Relaxed structures from a DFT study of Co(CH3C(O)CHC(CH2)O)(acac)2 adsorbed on Co/Si-terminated CoSi(100)

They can include metastable forms and reference structures, such as a clean host or a free molecule. Learned potentials proposed many of the starting structures, and made any amorphous part.

A slab (C15Co65H20O6Si64), relaxed in rev-vdW-DF2 with the first 64 atoms held:
170
Lattice="12.4992 0 0 0 12.4992 0 0 0 25" pbc="T T F"
Co 0 2.219 6
Co 6.25 2.219 6
Co 3.125 5.344 6
Co 9.374 5.344 6
Co 0 8.469 6
Co 6.25 8.469 6
Co 3.125 11.594 6
Co 9.374 11.594 6
Si 0.983 0 6.055
Si 7.232 0 6.055
Si 4.107 3.125 6.055
Si 10.357 3.125 6.055
Si 0.983 6.25 6.055
Si 7.232 6.25 6.055
Si 4.107 9.374 6.055
Si 10.357 9.374 6.055
Si 4.687 0.58 6.874
Si 10.937 0.58 6.874
Co 2.468 1.562 6.929
Co 8.718 1.562 6.929
Si 1.562 3.704 6.874
Si 7.812 3.704 6.874
Co 5.593 4.687 6.929
Co 11.842 4.687 6.929
Si 4.687 6.829 6.874
Si 10.937 6.829 6.874
Co 2.468 7.812 6.929
Co 8.718 7.812 6.929
Si 1.562 9.954 6.874
Si 7.812 9.954 6.874
Co 5.593 10.937 6.929
Co 11.842 10.937 6.929
Co 4.687 2.468 8.21
Co 10.937 2.468 8.21
Co 1.562 5.593 8.21
Co 7.812 5.593 8.21
Co 4.687 8.718 8.21
Co 10.937 8.718 8.21
Co 1.562 11.842 8.21
Co 7.812 11.842 8.21
Si 0.58 1.562 8.264
Si 6.829 1.562 8.264
Si 3.704 4.687 8.264
Si 9.954 4.687 8.264
Si 0.58 7.812 8.264
Si 6.829 7.812 8.264
Si 3.704 10.937 8.264
Si 9.954 10.937 8.264
Co 5.344 0 9.139
Co 11.594 0 9.139
Si 3.125 0.983 9.084
Si 9.374 0.983 9.084
Co 2.219 3.125 9.139
Co 8.469 3.125 9.139
Si 0 4.107 9.084
Si 6.25 4.107 9.084
Co 5.344 6.25 9.139
Co 11.594 6.25 9.139
Si 3.125 7.232 9.084
Si 9.374 7.232 9.084
Co 2.219 9.374 9.139
Co 8.469 9.374 9.139
Si 0 10.357 9.084
Si 6.25 10.357 9.084
Co 0.024 2.231 10.42
Co 6.276 2.227 10.424
Co 3.135 5.349 10.43
Co 9.388 5.338 10.42
Co 0.014 8.465 10.425
Co 6.259 8.451 10.423
Co 3.142 11.597 10.422
Co 9.387 11.599 10.425
Si 0.99 0.008 10.472
Si 7.243 0.001 10.493
Si 4.112 3.139 10.482
Si 10.364 3.135 10.491
Si 0.985 6.247 10.507
Si 7.225 6.231 10.491
Si 4.108 9.36 10.476
Si 10.354 9.369 10.49
Si 4.72 0.559 11.279
Si 10.949 0.58 11.292
Co 2.486 1.565 11.328
Co 8.746 1.554 11.331
Si 7.84 3.679 11.324
Co 11.855 4.664 11.325
Si 10.936 6.821 11.291
Co 8.723 7.773 11.301
Si 1.573 9.945 11.319
Si 7.822 9.935 11.297
Co 5.615 10.897 11.287
Co 11.844 10.919 11.283
Si 1.575 3.682 11.356
Co 5.59 4.669 11.351
Si 4.686 6.797 11.353
Co 2.464 7.81 11.361
Co 4.737 2.457 12.569
Co 11.024 2.506 12.595
Co 1.588 5.571 12.615
Co 7.826 5.559 12.592
Co 4.708 8.734 12.583
Co 10.976 8.743 12.608
Co 7.861 11.848 12.611
Co 1.597 11.874 12.572
Si 6.872 1.533 12.841
Si 0.612 1.571 12.788
Si 3.689 4.618 12.839
Si 6.833 7.756 12.817
Si 3.715 10.887 12.787
Si 9.971 4.656 12.874
Si 0.617 7.793 12.869
Si 9.984 10.913 12.871
Si 3.27 0.839 13.415
Co 11.561 6.236 13.383
Co 8.449 9.295 13.404
Si 0.055 10.35 13.401
Si 6.346 10.269 13.432
Co 5.359 12.404 13.378
Co 11.598 12.463 13.4
Si 9.511 0.926 13.457
Co 8.533 2.993 13.52
Si 6.295 3.974 13.535
Co 5.33 6.163 13.517
Si 9.436 7.164 13.453
Co 2.179 9.356 13.549
Co 2.3 2.853 13.636
Si 0.068 4.147 13.644
Si 3.193 7.224 13.551
O 0.241 3.81 15.325
O 6.147 3.76 15.261
H 12.113 1.226 15.387
C 1.165 2.757 15.371
O 5.525 6.334 15.55
H 4.435 11.68 15.513
C 8.388 3.047 15.617
C 2.562 2.947 15.693
C 7.39 4.058 15.733
O 2.991 5.256 15.697
C 2.265 9.747 15.712
H 8.025 2.037 15.84
Co 3.712 6.992 15.825
H 1.764 10.713 15.804
C 0.524 1.512 15.949
H 11.933 7.974 15.934
H 1.217 0.66 15.964
H 3.017 2.039 16.101
H 9.362 3.279 16.063
C 1.482 8.606 16.087
O 4.369 8.698 16.112
C 3.658 9.753 16.052
C 3.213 4.137 16.21
C 6.646 6.392 16.235
H 12.131 9.739 16.178
C 7.581 5.353 16.255
O 1.978 7.443 16.284
H 7.021 8.493 16.299
C 0.03 8.749 16.441
C 4.329 11.04 16.42
H 8.529 5.552 16.756
H 5.331 10.85 16.822
H 0.206 1.744 16.982
C 6.943 7.646 17.003
H 3.725 11.608 17.144
H 4.764 3.103 17.286
C 4.105 3.972 17.408
H 12.421 8.597 17.527
H 4.711 4.869 17.578
H 7.88 7.55 17.564
H 6.122 7.889 17.693
H 3.464 3.793 18.288

A slab (C15Co65H20O6Si64, net moment 2.3 μB), relaxed in rev-vdW-DF2 with the first 64 atoms held:
170
Lattice="12.4992 0 0 0 12.4992 0 0 0 25" pbc="T T F"
Co 0 2.219 6
Co 6.25 2.219 6
Co 3.125 5.344 6
Co 9.374 5.344 6
Co 0 8.469 6
Co 6.25 8.469 6
Co 3.125 11.594 6
Co 9.374 11.594 6
Si 0.983 0 6.055
Si 7.232 0 6.055
Si 4.107 3.125 6.055
Si 10.357 3.125 6.055
Si 0.983 6.25 6.055
Si 7.232 6.25 6.055
Si 4.107 9.374 6.055
Si 10.357 9.374 6.055
Si 4.687 0.58 6.874
Si 10.937 0.58 6.874
Co 2.468 1.562 6.929
Co 8.718 1.562 6.929
Si 1.562 3.704 6.874
Si 7.812 3.704 6.874
Co 5.593 4.687 6.929
Co 11.842 4.687 6.929
Si 4.687 6.829 6.874
Si 10.937 6.829 6.874
Co 2.468 7.812 6.929
Co 8.718 7.812 6.929
Si 1.562 9.954 6.874
Si 7.812 9.954 6.874
Co 5.593 10.937 6.929
Co 11.842 10.937 6.929
Co 4.687 2.468 8.21
Co 10.937 2.468 8.21
Co 1.562 5.593 8.21
Co 7.812 5.593 8.21
Co 4.687 8.718 8.21
Co 10.937 8.718 8.21
Co 1.562 11.842 8.21
Co 7.812 11.842 8.21
Si 0.58 1.562 8.264
Si 6.829 1.562 8.264
Si 3.704 4.687 8.264
Si 9.954 4.687 8.264
Si 0.58 7.812 8.264
Si 6.829 7.812 8.264
Si 3.704 10.937 8.264
Si 9.954 10.937 8.264
Co 5.344 0 9.139
Co 11.594 0 9.139
Si 3.125 0.983 9.084
Si 9.374 0.983 9.084
Co 2.219 3.125 9.139
Co 8.469 3.125 9.139
Si 0 4.107 9.084
Si 6.25 4.107 9.084
Co 5.344 6.25 9.139
Co 11.594 6.25 9.139
Si 3.125 7.232 9.084
Si 9.374 7.232 9.084
Co 2.219 9.374 9.139
Co 8.469 9.374 9.139
Si 0 10.357 9.084
Si 6.25 10.357 9.084
Co 0.027 2.224 10.422
Co 6.273 2.224 10.424
Co 9.388 5.334 10.416
Co 3.14 5.352 10.426
Co 0.015 8.465 10.427
Co 6.256 8.455 10.426
Co 3.14 11.601 10.433
Co 9.384 11.595 10.424
Si 0.991 0.007 10.487
Si 4.117 3.135 10.487
Si 10.365 3.125 10.481
Si 0.983 6.248 10.497
Si 7.228 6.235 10.481
Si 4.106 9.371 10.482
Si 10.355 9.37 10.487
Si 7.238 12.498 10.494
Si 4.711 0.567 11.294
Si 10.953 0.566 11.291
Co 8.745 1.545 11.326
Co 2.482 1.571 11.346
Si 1.584 3.694 11.322
Si 7.84 3.675 11.315
Co 11.858 4.651 11.322
Si 10.934 6.821 11.286
Co 8.727 7.779 11.291
Si 1.58 9.948 11.328
Si 7.815 9.94 11.299
Co 5.607 10.906 11.298
Co 11.85 10.912 11.286
Co 5.592 4.676 11.354
Si 4.694 6.799 11.35
Co 2.466 7.805 11.354
Co 4.749 2.477 12.593
Co 11.013 2.483 12.582
Co 1.589 5.581 12.602
Co 7.819 5.563 12.576
Co 4.697 8.726 12.584
Co 10.966 8.746 12.609
Co 7.853 11.847 12.616
Co 1.596 11.877 12.605
Si 6.875 1.535 12.839
Si 0.611 1.561 12.835
Si 3.724 4.662 12.835
Si 9.956 4.652 12.828
Si 0.597 7.787 12.844
Si 6.835 7.772 12.777
Si 3.712 10.892 12.843
Si 9.975 10.906 12.861
Si 3.25 0.903 13.438
Co 11.557 6.216 13.356
Si 9.436 7.159 13.443
Co 8.434 9.294 13.408
Si 0.056 10.336 13.408
Co 5.345 12.429 13.393
Co 11.598 12.447 13.399
Si 9.509 0.907 13.454
Co 2.253 3.037 13.549
Co 8.553 2.981 13.503
Si 6.336 3.97 13.543
Si 0.074 4.051 13.546
Si 3.167 7.185 13.515
Co 2.173 9.316 13.549
Si 6.326 10.286 13.45
Co 5.371 6.165 13.577
H 1.93 2.459 15.185
O 6.259 3.829 15.269
O 12.309 4.037 15.313
O 5.886 6.493 15.436
C 8.452 2.964 15.594
C 2.097 3.532 15.587
Co 3.898 6.743 15.648
C 7.537 4.049 15.696
C 2.126 9.439 15.732
H 8.018 1.985 15.829
H 11.947 7.441 15.853
H 1.528 10.34 15.889
H 4.518 1.964 15.953
H 9.446 3.129 16.022
C 0.902 4.087 16.058
C 1.447 8.212 16.061
O 4.352 8.653 16.114
H 12.01 9.212 16.095
C 3.521 9.602 16.06
H 5.011 11.158 16.076
H 3.32 11.763 16.134
C 7.829 5.329 16.207
C 6.967 6.427 16.166
O 2.023 7.086 16.199
H 7.491 8.492 16.239
C 3.358 3.737 16.295
C 12.474 8.257 16.377
O 3.801 4.89 16.509
C 4 10.969 16.471
H 8.777 5.455 16.732
C 4.12 2.544 16.803
C 7.283 7.669 16.948
H 3.449 1.881 17.374
H 4.964 2.871 17.421
C 0.689 4.631 17.431
H 0.127 5.572 17.385
H 6.406 7.983 17.532
H 12.344 8.106 17.461
H 8.146 7.527 17.61
H 4.058 10.999 17.573
H 0.079 3.905 17.998
H 1.633 4.8 17.959

A slab (C15Co65H20O6Si64), relaxed in rev-vdW-DF2 with the first 64 atoms held:
170
Lattice="12.4992 0 0 0 12.4992 0 0 0 25" pbc="T T F"
Co 0 2.219 6
Co 6.25 2.219 6
Co 3.125 5.344 6
Co 9.374 5.344 6
Co 0 8.469 6
Co 6.25 8.469 6
Co 3.125 11.594 6
Co 9.374 11.594 6
Si 0.983 0 6.055
Si 7.232 0 6.055
Si 4.107 3.125 6.055
Si 10.357 3.125 6.055
Si 0.983 6.25 6.055
Si 7.232 6.25 6.055
Si 4.107 9.374 6.055
Si 10.357 9.374 6.055
Si 4.687 0.58 6.874
Si 10.937 0.58 6.874
Co 2.468 1.562 6.929
Co 8.718 1.562 6.929
Si 1.562 3.704 6.874
Si 7.812 3.704 6.874
Co 5.593 4.687 6.929
Co 11.842 4.687 6.929
Si 4.687 6.829 6.874
Si 10.937 6.829 6.874
Co 2.468 7.812 6.929
Co 8.718 7.812 6.929
Si 1.562 9.954 6.874
Si 7.812 9.954 6.874
Co 5.593 10.937 6.929
Co 11.842 10.937 6.929
Co 4.687 2.468 8.21
Co 10.937 2.468 8.21
Co 1.562 5.593 8.21
Co 7.812 5.593 8.21
Co 4.687 8.718 8.21
Co 10.937 8.718 8.21
Co 1.562 11.842 8.21
Co 7.812 11.842 8.21
Si 0.58 1.562 8.264
Si 6.829 1.562 8.264
Si 3.704 4.687 8.264
Si 9.954 4.687 8.264
Si 0.58 7.812 8.264
Si 6.829 7.812 8.264
Si 3.704 10.937 8.264
Si 9.954 10.937 8.264
Co 5.344 0 9.139
Co 11.594 0 9.139
Si 3.125 0.983 9.084
Si 9.374 0.983 9.084
Co 2.219 3.125 9.139
Co 8.469 3.125 9.139
Si 0 4.107 9.084
Si 6.25 4.107 9.084
Co 5.344 6.25 9.139
Co 11.594 6.25 9.139
Si 3.125 7.232 9.084
Si 9.374 7.232 9.084
Co 2.219 9.374 9.139
Co 8.469 9.374 9.139
Si 0 10.357 9.084
Si 6.25 10.357 9.084
Co 0.009 2.222 10.422
Co 6.264 2.228 10.431
Co 9.394 5.348 10.424
Co 3.157 5.35 10.418
Co 0.017 8.461 10.414
Co 6.262 8.476 10.427
Co 3.141 11.591 10.427
Co 9.382 11.584 10.422
Si 4.117 3.134 10.494
Si 10.36 3.124 10.495
Si 0.989 6.25 10.477
Si 7.238 6.258 10.487
Si 4.11 9.374 10.499
Si 10.355 9.36 10.476
Si 0.981 12.497 10.489
Si 7.229 12.496 10.481
Si 4.71 0.562 11.334
Si 10.94 0.571 11.297
Co 2.479 1.534 11.291
Co 8.728 1.534 11.298
Si 1.581 3.686 11.286
Si 7.825 3.69 11.304
Co 11.866 4.669 11.326
Si 4.697 6.815 11.343
Si 10.963 6.798 11.315
Co 2.475 7.787 11.309
Co 8.722 7.795 11.342
Si 7.82 9.925 11.344
Si 1.557 9.954 11.283
Co 11.85 10.907 11.288
Co 5.607 4.704 11.361
Co 5.595 10.924 11.364
Co 4.729 2.485 12.605
Co 10.98 2.476 12.617
Co 1.643 5.598 12.56
Co 7.868 5.6 12.593
Co 4.707 8.701 12.606
Co 10.954 8.689 12.564
Co 1.6 11.872 12.613
Co 7.827 11.857 12.578
Si 6.833 1.517 12.847
Si 3.757 4.688 12.845
Si 9.996 4.663 12.839
Si 0.584 7.785 12.833
Si 6.847 7.778 12.813
Si 3.729 10.905 12.844
Si 9.963 10.909 12.772
Si 0.606 1.537 12.867
Si 9.454 0.912 13.446
Si 3.19 0.959 13.42
Co 2.233 3.073 13.39
Co 8.465 3.055 13.401
Co 2.167 9.361 13.366
Si 0.05 10.295 13.443
Co 11.563 12.427 13.403
Si 0.143 4.035 13.452
Si 6.364 4.05 13.484
Co 11.683 6.113 13.496
Si 9.451 7.105 13.548
Si 3.104 7.228 13.547
Co 8.517 9.284 13.517
Co 5.382 6.149 13.621
Si 6.359 10.286 13.555
Co 5.32 12.403 13.572
O 3.038 6.79 15.209
O 9.413 6.95 15.275
H 5.053 8.104 15.313
C 4.277 6.151 15.426
O 8.996 9.65 15.4
C 5.364 7.077 15.506
C 11.633 6.159 15.593
H 3.362 4.234 15.725
C 10.689 7.218 15.676
H 11.228 5.172 15.844
Co 7.128 9.951 15.807
C 5.202 12.435 15.77
H 4.545 0.79 15.944
H 8.029 1.795 15.946
H 2.783 10.134 15.901
C 6.596 0.185 15.984
H 0.133 6.356 15.998
O 7.487 11.77 15.986
H 6.319 2.323 16.083
C 4.649 11.161 16.13
H 2.614 11.905 16.121
C 4.092 4.892 16.225
C 10.954 8.519 16.168
C 10.071 9.597 16.151
H 7.302 5.049 16.257
C 6.572 7.068 16.278
O 5.349 10.103 16.299
H 10.518 11.681 16.273
C 7.046 1.559 16.386
H 5.027 4.338 16.361
O 7.2 8.159 16.43
C 3.186 11.02 16.426
H 11.906 8.666 16.682
C 7.139 5.867 16.977
C 10.359 10.829 16.959
H 3.676 5.157 17.214
H 8.097 6.134 17.435
H 7.15 1.584 17.484
H 3.051 10.85 17.506
H 11.243 10.699 17.595
H 9.491 11.089 17.582
H 6.441 5.512 17.751
